Relaxed structures from a DFT study of the etch step (*Si)2(*SiH)Si(OH) + HCl(g) → (*Si)2SiCl(OH) + *SiH2 (HCl breaking the Si-Si dimer bond) on Si(100)-(2×1), with one OH and one H on each dimer, and every OH on the same side of the row

They can include metastable forms and reference structures, such as a clean host or a free molecule. Learned potentials proposed many of the starting structures, and made any amorphous part.

A slab (ClH25O4Si56), relaxed in r2SCAN+rVV10 with the first 32 atoms held:
86
Lattice="10.8715 0 0 0 10.8715 0 0 0 25" pbc="T T F"
H 0.806 0.806 6.005
H 6.239 0.804 6
H 1.912 1.912 6.005
H 7.35 1.914 6
H 3.524 3.524 6.005
H 8.957 3.522 6
H 4.63 4.63 6.005
H 10.068 4.632 6
H 0.804 6.239 6
H 6.242 6.242 6.005
H 7.348 7.348 6.005
H 1.914 7.35 6
H 3.522 8.957 6
H 8.959 8.959 6.005
H 4.632 10.068 6
H 10.066 10.066 6.005
Si 0 0 6.928
Si 5.436 0 6.928
Si 2.718 2.718 6.928
Si 8.154 2.718 6.928
Si 0 5.436 6.928
Si 5.436 5.436 6.928
Si 2.718 8.154 6.928
Si 8.154 8.154 6.928
Si 4.077 1.359 8.287
Si 9.513 1.359 8.287
Si 1.359 4.077 8.287
Si 6.795 4.077 8.287
Si 4.077 6.795 8.287
Si 9.513 6.795 8.287
Si 1.359 9.513 8.287
Si 6.795 9.513 8.287
Si 8.131 0.023 9.643
Si 5.455 2.697 9.645
Si 10.847 2.742 9.642
Si 8.172 5.42 9.645
Si 2.696 5.458 9.644
Si 0.022 8.129 9.642
Si 5.414 8.176 9.645
Si 2.746 10.847 9.641
Si 1.363 1.358 10.91
Si 4.075 4.079 10.927
Si 6.794 6.801 10.932
Si 9.508 9.507 10.916
Si 6.792 1.358 11.079
Si 9.509 4.081 11.076
Si 1.36 6.794 11.079
Si 4.081 9.511 11.083
Si 2.72 2.707 12.239
Si 5.444 5.428 12.25
Si 0.019 10.852 12.218
Si 8.155 8.159 12.255
Si 8.153 2.719 12.47
Si 10.869 5.438 12.475
Si 2.726 8.144 12.478
Si 5.445 10.865 12.485
Si 9.59 1.271 13.675
Si 4.009 1.422 13.723
Si 1.412 3.991 13.723
Si 6.735 4.145 13.74
Si 4.164 6.729 13.736
Si 9.443 6.864 13.731
Si 1.296 9.573 13.72
Si 6.871 9.446 13.757
Si 2.22 0.495 14.933
Si 0.484 2.178 14.928
Si 4.943 3.202 14.946
Si 3.234 4.902 14.904
Si 10.369 8.662 14.937
Si 7.659 5.936 14.958
Si 5.952 7.658 14.99
Si 8.668 10.395 14.96
H 2.577 0.136 16.339
H 8.053 5.558 16.347
H 10.758 8.284 16.333
H 5.278 2.84 16.354
O 8.248 0.019 16.481
O 10.764 2.494 16.458
O 2.828 5.241 16.526
O 5.551 8.177 16.501
H 2.213 5.971 16.654
H 8.807 0.706 16.859
H 0.511 2.862 17.096
H 5.475 7.497 17.187
H 4.082 5.383 17.576
Cl 5.16 5.551 18.339

A slab (ClH25O4Si56), relaxed in r2SCAN+rVV10 with the first 32 atoms held:
86
Lattice="10.8715 0 0 0 10.8715 0 0 0 25" pbc="T T F"
H 0.806 0.806 6.005
H 6.239 0.804 6
H 1.912 1.912 6.005
H 7.35 1.914 6
H 3.524 3.524 6.005
H 8.957 3.522 6
H 4.63 4.63 6.005
H 10.068 4.632 6
H 0.804 6.239 6
H 6.242 6.242 6.005
H 7.348 7.348 6.005
H 1.914 7.35 6
H 3.522 8.957 6
H 8.959 8.959 6.005
H 4.632 10.068 6
H 10.066 10.066 6.005
Si 0 0 6.928
Si 5.436 0 6.928
Si 2.718 2.718 6.928
Si 8.154 2.718 6.928
Si 0 5.436 6.928
Si 5.436 5.436 6.928
Si 2.718 8.154 6.928
Si 8.154 8.154 6.928
Si 4.077 1.359 8.287
Si 9.513 1.359 8.287
Si 1.359 4.077 8.287
Si 6.795 4.077 8.287
Si 4.077 6.795 8.287
Si 9.513 6.795 8.287
Si 1.359 9.513 8.287
Si 6.795 9.513 8.287
Si 8.13 0.021 9.644
Si 5.452 2.691 9.644
Si 10.851 2.742 9.644
Si 8.182 5.417 9.642
Si 2.694 5.457 9.644
Si 0.016 8.128 9.643
Si 5.414 8.179 9.643
Si 2.742 10.858 9.644
Si 1.364 1.368 10.927
Si 4.064 4.065 10.923
Si 6.805 6.803 10.915
Si 9.503 9.505 10.923
Si 6.79 1.355 11.08
Si 9.52 4.082 11.081
Si 1.352 6.788 11.078
Si 4.082 9.522 11.077
Si 5.467 5.406 12.203
Si 0.02 10.847 12.219
Si 2.708 2.723 12.277
Si 8.148 8.155 12.266
Si 8.16 2.714 12.461
Si 0.006 5.431 12.498
Si 2.714 8.159 12.453
Si 5.438 10.87 12.494
Si 4.167 6.716 13.637
Si 9.592 1.269 13.67
Si 4.006 1.426 13.744
Si 6.738 4.137 13.719
Si 9.447 6.866 13.738
Si 1.298 9.575 13.727
Si 1.411 4.003 13.794
Si 6.857 9.445 13.773
Si 4.948 3.221 14.942
Si 3.267 4.958 14.899
Si 7.654 5.931 14.939
Si 5.909 7.609 14.931
Si 10.373 8.662 14.944
Si 2.216 0.493 14.953
Si 0.462 2.163 14.969
Si 8.673 10.39 14.953
H 2.577 0.106 16.35
H 8 5.563 16.345
H 10.747 8.296 16.344
H 5.312 2.889 16.351
O 5.247 7.862 16.447
O 10.691 2.414 16.476
O 2.913 5.519 16.463
O 8.236 10.866 16.482
H 3.489 6.234 16.771
H 8.793 0.683 16.865
H 5.766 8.371 17.077
H 0.449 2.718 17.152
H 2.595 4.392 17.509
Cl 2.324 3.307 18.263

A slab (ClH25O4Si56), relaxed in r2SCAN+rVV10 with the first 32 atoms held:
86
Lattice="10.8715 0 0 0 10.8715 0 0 0 25" pbc="T T F"
H 0.806 0.806 6.005
H 6.239 0.804 6
H 1.912 1.912 6.005
H 7.35 1.914 6
H 3.524 3.524 6.005
H 8.957 3.522 6
H 4.63 4.63 6.005
H 10.068 4.632 6
H 0.804 6.239 6
H 6.242 6.242 6.005
H 7.348 7.348 6.005
H 1.914 7.35 6
H 3.522 8.957 6
H 8.959 8.959 6.005
H 4.632 10.068 6
H 10.066 10.066 6.005
Si 0 0 6.928
Si 5.436 0 6.928
Si 2.718 2.718 6.928
Si 8.154 2.718 6.928
Si 0 5.436 6.928
Si 5.436 5.436 6.928
Si 2.718 8.154 6.928
Si 8.154 8.154 6.928
Si 4.077 1.359 8.287
Si 9.513 1.359 8.287
Si 1.359 4.077 8.287
Si 6.795 4.077 8.287
Si 4.077 6.795 8.287
Si 9.513 6.795 8.287
Si 1.359 9.513 8.287
Si 6.795 9.513 8.287
Si 8.13 0.021 9.643
Si 5.453 2.69 9.643
Si 10.849 2.743 9.644
Si 8.181 5.419 9.643
Si 2.694 5.457 9.643
Si 0.015 8.127 9.643
Si 5.415 8.177 9.644
Si 2.744 10.857 9.643
Si 1.366 1.37 10.922
Si 4.067 4.067 10.921
Si 6.807 6.806 10.922
Si 9.501 9.503 10.923
Si 6.791 1.354 11.08
Si 9.518 4.085 11.081
Si 1.349 6.786 11.078
Si 4.083 9.52 11.077
Si 5.465 5.407 12.208
Si 0.024 10.847 12.212
Si 2.705 2.73 12.272
Si 8.145 8.163 12.275
Si 2.718 8.15 12.449
Si 8.16 2.715 12.461
Si 0.001 5.432 12.501
Si 5.447 10.863 12.494
Si 4.174 6.72 13.64
Si 9.595 1.267 13.661
Si 4.006 1.421 13.726
Si 6.748 4.146 13.726
Si 9.441 6.867 13.743
Si 1.294 9.562 13.716
Si 1.417 4.014 13.797
Si 6.86 9.449 13.794
Si 2.22 0.48 14.928
Si 0.479 2.156 14.944
Si 4.929 3.23 14.909
Si 3.26 4.989 14.928
Si 10.372 8.663 14.948
Si 7.643 5.945 14.953
Si 5.899 7.631 14.961
Si 8.681 10.402 14.964
H 2.579 0.105 16.33
H 5.284 2.862 16.33
H 8.006 5.558 16.349
H 10.76 8.299 16.344
O 3.037 5.653 16.444
O 8.296 0.062 16.485
O 10.746 2.387 16.485
O 5.353 8.007 16.478
H 8.882 0.749 16.823
H 4.636 7.441 16.79
H 2.761 5.053 17.147
H 0.541 2.549 17.162
H 3.796 2.686 17.399
Cl 2.835 2.876 18.25

A slab (ClH25O4Si56), relaxed in r2SCAN+rVV10 with the first 32 atoms held:
86
Lattice="10.8715 0 0 0 10.8715 0 0 0 25" pbc="T T F"
H 0.806 0.806 6.005
H 6.239 0.804 6
H 1.912 1.912 6.005
H 7.35 1.914 6
H 3.524 3.524 6.005
H 8.957 3.522 6
H 4.63 4.63 6.005
H 10.068 4.632 6
H 0.804 6.239 6
H 6.242 6.242 6.005
H 7.348 7.348 6.005
H 1.914 7.35 6
H 3.522 8.957 6
H 8.959 8.959 6.005
H 4.632 10.068 6
H 10.066 10.066 6.005
Si 0 0 6.928
Si 5.436 0 6.928
Si 2.718 2.718 6.928
Si 8.154 2.718 6.928
Si 0 5.436 6.928
Si 5.436 5.436 6.928
Si 2.718 8.154 6.928
Si 8.154 8.154 6.928
Si 4.077 1.359 8.287
Si 9.513 1.359 8.287
Si 1.359 4.077 8.287
Si 6.795 4.077 8.287
Si 4.077 6.795 8.287
Si 9.513 6.795 8.287
Si 1.359 9.513 8.287
Si 6.795 9.513 8.287
Si 8.129 0.024 9.644
Si 0 2.733 9.642
Si 5.455 2.696 9.647
Si 8.163 5.422 9.643
Si 2.692 5.461 9.647
Si 0.02 8.13 9.642
Si 5.421 8.154 9.642
Si 2.734 10.867 9.639
Si 4.07 4.078 10.929
Si 9.511 9.512 10.917
Si 1.39 1.383 10.961
Si 9.524 4.083 11.034
Si 6.773 6.768 10.964
Si 4.073 9.508 11.028
Si 6.789 1.359 11.082
Si 1.356 6.797 11.084
Si 8.152 8.148 12.242
Si 0.019 10.864 12.228
Si 2.761 2.747 12.315
Si 5.407 5.387 12.306
Si 8.185 2.74 12.429
Si 2.721 8.188 12.446
Si 5.41 10.837 12.44
Si 10.853 5.426 12.462
Si 9.59 1.295 13.676
Si 4.023 1.375 13.748
Si 6.772 4.117 13.743
Si 4.15 6.789 13.712
Si 9.441 6.864 13.722
Si 6.864 9.455 13.714
Si 1.291 9.586 13.729
Si 1.389 4.009 13.754
Si 7.657 5.939 14.948
Si 10.352 8.673 14.914
Si 8.674 10.388 14.911
Si 2.201 0.498 14.965
Si 0.47 2.203 14.968
Si 5.706 2.438 14.997
Si 2.637 5.563 15.007
Si 5.96 7.675 14.958
H 6.756 1.383 15.053
O 1.623 6.705 15.633
H 0.992 6.417 16.301
H 2.559 0.118 16.364
H 5.392 2.752 16.409
H 8.029 5.591 16.353
H 10.621 8.385 16.355
O 8.394 0.02 16.478
O 10.855 2.672 16.484
O 5.604 8.207 16.494
Cl 3.566 4.725 16.677
H 10.197 2.103 16.896
H 5.102 7.6 17.046
H 7.775 10.362 16.99

A slab (ClH25O4Si56), relaxed in r2SCAN+rVV10 with the first 32 atoms held:
86
Lattice="10.8715 0 0 0 10.8715 0 0 0 25" pbc="T T F"
H 0.806 0.806 6.005
H 6.239 0.804 6
H 1.912 1.912 6.005
H 7.35 1.914 6
H 3.524 3.524 6.005
H 8.957 3.522 6
H 4.63 4.63 6.005
H 10.068 4.632 6
H 0.804 6.239 6
H 6.242 6.242 6.005
H 7.348 7.348 6.005
H 1.914 7.35 6
H 3.522 8.957 6
H 8.959 8.959 6.005
H 4.632 10.068 6
H 10.066 10.066 6.005
Si 0 0 6.928
Si 5.436 0 6.928
Si 2.718 2.718 6.928
Si 8.154 2.718 6.928
Si 0 5.436 6.928
Si 5.436 5.436 6.928
Si 2.718 8.154 6.928
Si 8.154 8.154 6.928
Si 4.077 1.359 8.287
Si 9.513 1.359 8.287
Si 1.359 4.077 8.287
Si 6.795 4.077 8.287
Si 4.077 6.795 8.287
Si 9.513 6.795 8.287
Si 1.359 9.513 8.287
Si 6.795 9.513 8.287
Si 8.13 0.025 9.644
Si 0 2.733 9.642
Si 5.458 2.699 9.647
Si 8.158 5.42 9.638
Si 2.692 5.462 9.647
Si 0.023 8.133 9.642
Si 5.421 8.154 9.642
Si 2.731 10.863 9.643
Si 4.076 4.084 10.929
Si 9.514 9.515 10.918
Si 1.386 1.381 10.965
Si 9.517 4.081 11.028
Si 6.771 6.764 10.961
Si 4.071 9.501 11.034
Si 6.795 1.365 11.082
Si 1.357 6.798 11.084
Si 0.006 0.001 12.243
Si 8.161 8.135 12.228
Si 2.767 2.747 12.307
Si 5.408 5.392 12.316
Si 8.188 2.744 12.44
Si 10.837 5.433 12.445
Si 5.413 10.841 12.429
Si 2.727 8.172 12.461
Si 9.57 1.289 13.714
Si 4.037 1.381 13.744
Si 1.364 4.004 13.712
Si 6.779 4.13 13.749
Si 9.439 6.863 13.729
Si 6.859 9.435 13.675
Si 1.29 9.584 13.723
Si 4.144 6.765 13.753
Si 2.214 0.497 14.948
Si 10.352 8.673 14.914
Si 8.637 10.351 14.911
H 6.772 1.394 15.045
Si 0.479 2.194 14.958
Si 5.718 2.445 14.997
Si 2.592 5.517 15.007
Si 7.656 5.952 14.965
Si 5.949 7.684 14.968
O 1.452 6.53 15.638
H 1.747 7.166 16.298
H 2.562 0.125 16.354
H 5.409 2.752 16.411
H 8.036 5.594 16.364
H 10.639 8.404 16.355
O 10.82 2.551 16.494
O 5.479 8.171 16.483
O 8.136 10.631 16.478
Cl 3.432 4.583 16.671
H 6.059 8.817 16.901
H 8.66 0.385 16.987
H 0.554 3.059 17.044

A slab (ClH25O4Si56), relaxed in r2SCAN+rVV10 with the first 32 atoms held:
86
Lattice="10.8715 0 0 0 10.8715 0 0 0 25" pbc="T T F"
H 0.806 0.806 6.005
H 6.239 0.804 6
H 1.912 1.912 6.005
H 7.35 1.914 6
H 3.524 3.524 6.005
H 8.957 3.522 6
H 4.63 4.63 6.005
H 10.068 4.632 6
H 0.804 6.239 6
H 6.242 6.242 6.005
H 7.348 7.348 6.005
H 1.914 7.35 6
H 3.522 8.957 6
H 8.959 8.959 6.005
H 4.632 10.068 6
H 10.066 10.066 6.005
Si 0 0 6.928
Si 5.436 0 6.928
Si 2.718 2.718 6.928
Si 8.154 2.718 6.928
Si 0 5.436 6.928
Si 5.436 5.436 6.928
Si 2.718 8.154 6.928
Si 8.154 8.154 6.928
Si 4.077 1.359 8.287
Si 9.513 1.359 8.287
Si 1.359 4.077 8.287
Si 6.795 4.077 8.287
Si 4.077 6.795 8.287
Si 9.513 6.795 8.287
Si 1.359 9.513 8.287
Si 6.795 9.513 8.287
Si 8.131 0.024 9.643
Si 0 2.732 9.642
Si 5.458 2.699 9.647
Si 8.157 5.419 9.638
Si 2.693 5.462 9.646
Si 0.026 8.134 9.643
Si 5.418 8.156 9.642
Si 2.73 10.862 9.645
Si 4.076 4.085 10.929
Si 9.518 9.519 10.917
Si 1.383 1.381 10.967
Si 9.516 4.079 11.026
Si 6.768 6.765 10.957
Si 4.067 9.498 11.04
Si 6.796 1.363 11.079
Si 1.361 6.798 11.085
Si 8.16 8.138 12.218
Si 0.007 0.002 12.251
Si 2.766 2.748 12.304
Si 5.406 5.396 12.315
Si 8.191 2.737 12.438
Si 10.84 5.43 12.438
Si 5.412 10.844 12.428
Si 2.728 8.166 12.476
Si 9.566 1.289 13.726
Si 4.039 1.387 13.741
Si 1.366 4.006 13.711
Si 6.783 4.129 13.735
Si 9.442 6.867 13.713
Si 6.855 9.431 13.666
Si 1.293 9.584 13.732
Si 4.154 6.759 13.772
Si 10.348 8.677 14.91
Si 8.625 10.343 14.908
Si 2.221 0.498 14.95
Si 0.486 2.192 14.957
Si 5.685 2.49 15.008
Si 2.575 5.535 15.017
Si 7.666 5.948 14.951
Si 5.966 7.684 14.977
H 6.732 1.446 15.192
O 1.592 6.736 15.578
H 8.056 5.586 16.348
H 1.012 6.533 16.318
H 2.569 0.136 16.358
H 5.289 2.908 16.371
H 10.601 8.387 16.354
O 10.856 2.563 16.503
O 5.552 8.18 16.502
O 8.103 10.601 16.474
Cl 3.202 4.559 16.758
H 6.123 8.86 16.877
H 8.64 0.317 17.013
H 0.663 2.936 17.074

A slab (ClH25O4Si56), relaxed in r2SCAN+rVV10 with the first 32 atoms held:
86
Lattice="10.8715 0 0 0 10.8715 0 0 0 25" pbc="T T F"
H 0.806 0.806 6.006
H 6.239 0.804 6
H 1.912 1.912 6.006
H 7.35 1.914 6
H 3.524 3.524 6.006
H 8.957 3.522 6
H 4.63 4.63 6.006
H 10.068 4.632 6
H 0.804 6.239 6
H 6.242 6.242 6.006
H 7.348 7.348 6.006
H 1.914 7.35 6
H 3.522 8.957 6
H 8.959 8.959 6.006
H 4.632 10.068 6
H 10.066 10.066 6.006
Si 0 0 6.928
Si 5.436 0 6.928
Si 2.718 2.718 6.928
Si 8.154 2.718 6.928
Si 0 5.436 6.928
Si 5.436 5.436 6.928
Si 2.718 8.154 6.928
Si 8.154 8.154 6.928
Si 4.077 1.359 8.287
Si 9.513 1.359 8.287
Si 1.359 4.077 8.287
Si 6.795 4.077 8.287
Si 4.077 6.795 8.287
Si 9.513 6.795 8.287
Si 1.359 9.513 8.287
Si 6.795 9.513 8.287
Si 8.129 0.026 9.645
Si 0 2.733 9.643
Si 5.457 2.698 9.647
Si 8.159 5.421 9.639
Si 2.692 5.462 9.647
Si 0.023 8.133 9.643
Si 5.421 8.154 9.643
Si 2.732 10.863 9.643
Si 4.075 4.083 10.929
Si 9.513 9.514 10.919
Si 1.387 1.381 10.965
Si 9.517 4.081 11.028
Si 6.771 6.765 10.962
Si 4.072 9.502 11.034
Si 6.794 1.364 11.084
Si 1.357 6.798 11.084
Si 0.008 0 12.242
Si 8.16 8.136 12.232
Si 2.766 2.748 12.309
Si 5.407 5.391 12.315
Si 8.188 2.745 12.439
Si 10.837 5.433 12.447
Si 5.413 10.84 12.431
Si 2.727 8.173 12.46
Si 9.571 1.289 13.71
Si 4.037 1.382 13.744
Si 1.363 4.006 13.716
Si 6.779 4.13 13.749
Si 4.144 6.765 13.75
Si 9.439 6.863 13.731
Si 6.859 9.437 13.682
Si 1.29 9.583 13.724
Si 2.214 0.497 14.949
Si 10.352 8.672 14.917
Si 8.641 10.354 14.913
H 6.779 1.389 15.026
Si 0.478 2.191 14.958
Si 5.723 2.44 14.994
Si 2.596 5.516 15.009
Si 7.655 5.952 14.966
Si 5.948 7.682 14.968
O 1.462 6.528 15.653
H 1.764 7.166 16.308
H 2.561 0.127 16.355
H 5.426 2.738 16.413
H 8.034 5.595 16.366
H 10.64 8.401 16.357
O 10.81 2.539 16.494
O 5.471 8.159 16.485
O 8.15 10.643 16.482
Cl 3.454 4.574 16.66
H 6.042 8.806 16.912
H 8.669 0.414 16.975
H 0.551 3.022 17.058
